Relaxed point defects in SiTe2 (I-42d)

Each is one defect in a periodic cell, named by the atoms that it adds and removes. Nearby atoms may have rearranged, and its site needn't be the most stable one. Unless it was free, the lattice is the bulk crystal's, which may come from another functional.

Sb in place of one Te atom (SbSi16Te31, charge -1), relaxed in r2SCAN:
48
Lattice="-12.5095 0 0 0 -12.5095 0 0 0 21.1597" pbc="T T T"
Te -9.571 -11.98 0.033
Te -0.533 -9.631 0.112
Te -12.021 -2.931 0.082
Si -11.466 -11.077 1.521
Si -1.11 -1.489 1.462
Te -0.011 -6.26 2.325
Te -2.624 -3.216 2.544
Te -9.931 -9.359 2.606
Sb -0.098 -0.02 3.254
Si -11.422 -7.853 3.938
Si -1.07 -4.619 3.921
Te -11.827 -3.221 5.09
Te -0.636 -9.202 5.188
Te -9.584 -6.867 5.366
Te -2.885 -5.56 5.416
Si -1.536 -7.306 6.617
Si -10.946 -5.122 6.564
Te -6.241 -6.232 7.597
Te -3.1 -8.797 7.929
Te -9.367 -3.657 7.898
Te -12.479 -6.207 8.267
Si -4.661 -7.324 9.228
Si -7.842 -5.156 9.218
Te -9.198 -6.845 10.503
Te -3.307 -5.642 10.514
Te -5.654 -9.185 10.627
Te -6.861 -3.311 10.651
Si -7.34 -7.835 11.905
Si -5.172 -4.672 11.917
Te -6.246 -0.011 12.915
Te -8.82 -9.399 13.215
Te -3.687 -3.137 13.251
Te -6.251 -6.263 13.548
Si -7.336 -10.941 14.553
Si -5.166 -1.582 14.57
Te -5.653 -9.58 15.823
Te -6.846 -2.938 15.846
Te -9.205 -11.924 15.939
Te -3.303 -0.6 15.962
Si -4.658 -11.424 17.249
Si -7.854 -1.086 17.253
Te -12.495 -0.002 18.225
Te -3.093 -9.937 18.532
Te -9.395 -2.58 18.557
Te -6.264 -12.497 18.869
Si -1.575 -11.447 19.886
Si -10.95 -1.102 19.902
Te -2.982 -0.611 21.092

Sb in place of one Te atom (SbSi16Te31, charge +1), relaxed in r2SCAN:
48
Lattice="-12.5095 0 0 0 -12.5095 0 0 0 21.1597" pbc="T T T"
Te -11.816 -3.039 0.153
Te -1.001 -9.407 0.404
Si -11.628 -10.79 1.338
Si -1.052 -1.656 1.357
Te -12.493 -6.268 2.312
Te -9.946 -9.403 2.596
Te -2.601 -3.172 2.623
Te -12.431 -0.049 2.926
Si -11.401 -7.846 3.96
Si -1.114 -4.717 3.96
Te -0.567 -9.221 5.221
Te -11.945 -3.351 5.221
Te -9.538 -6.843 5.317
Te -2.973 -5.726 5.326
Si -1.59 -7.378 6.626
Si -10.917 -5.193 6.623
Te -6.261 -6.295 7.602
Te -3.127 -8.881 7.929
Te -9.377 -3.694 7.926
Te -12.505 -6.287 8.241
Si -4.676 -7.38 9.238
Si -7.834 -5.196 9.239
Te -9.202 -6.864 10.527
Te -3.299 -5.703 10.5
Te -5.665 -9.234 10.643
Te -6.83 -3.333 10.623
Si -7.337 -7.858 11.915
Si -5.151 -4.698 11.893
Te -6.26 -0.026 12.902
Te -8.843 -9.39 13.248
Te -3.636 -3.135 13.175
Te -6.229 -6.277 13.541
Si -7.348 -10.952 14.528
Si -5.118 -1.602 14.501
Te -6.713 -3.016 15.833
Te -9.172 -12.063 15.901
Te -5.744 -9.58 15.889
Te -3.286 -0.532 15.892
Si -4.691 -11.449 17.216
Si -7.767 -1.182 17.197
Te -9.367 -2.71 18.432
Te -3.139 -9.914 18.492
Te -12.127 -11.993 18.607
Te -6.239 -0.069 18.872
Si -1.705 -11.275 20.034
Si -10.709 -1.279 19.961
Sb -10.035 -11.347 20.447
Te -2.859 -0.77 20.966

Sb in place of one Te atom (SbSi16Te31, atomic moments summing to 0.4 μB), relaxed in r2SCAN:
48
Lattice="-12.5095 0 0 0 -12.5095 0 0 0 21.1597" pbc="T T T"
Te -0.654 -9.616 0.153
Te -11.881 -2.915 0.161
Si -11.403 -10.928 1.396
Si -1.14 -1.589 1.38
Te -0.02 -6.247 2.334
Te -9.881 -9.298 2.595
Te -2.662 -3.208 2.59
Sb -0.03 -0.002 3.091
Si -11.389 -7.813 3.944
Si -1.132 -4.665 3.947
Te -0.501 -9.208 5.267
Te -9.547 -6.747 5.301
Te -2.955 -5.707 5.347
Te -12.008 -3.261 5.251
Si -1.563 -7.352 6.627
Si -10.93 -5.116 6.609
Te -6.243 -6.24 7.612
Te -3.103 -8.841 7.95
Te -9.373 -3.641 7.931
Te -12.495 -6.229 8.243
Si -4.657 -7.333 9.241
Si -7.838 -5.158 9.24
Te -9.194 -6.839 10.523
Te -3.303 -5.648 10.52
Te -5.66 -9.192 10.631
Te -6.84 -3.307 10.646
Si -7.337 -7.839 11.92
Si -5.16 -4.668 11.927
Te -6.247 -0.014 12.922
Te -8.837 -9.396 13.215
Te -3.658 -3.139 13.248
Te -6.238 -6.264 13.554
Si -7.342 -10.932 14.54
Si -5.164 -1.6 14.555
Te -5.675 -9.573 15.839
Te -6.843 -2.951 15.845
Te -9.196 -11.941 15.931
Te -3.315 -0.597 15.955
Si -4.669 -11.423 17.236
Si -7.849 -1.099 17.241
Te -12.506 -0.004 18.261
Te -3.112 -9.922 18.525
Te -9.393 -2.603 18.545
Te -6.265 -12.504 18.864
Si -1.622 -11.449 19.866
Si -10.902 -1.086 19.878
Te -9.546 -11.896 21.134
Te -2.996 -0.639 21.106
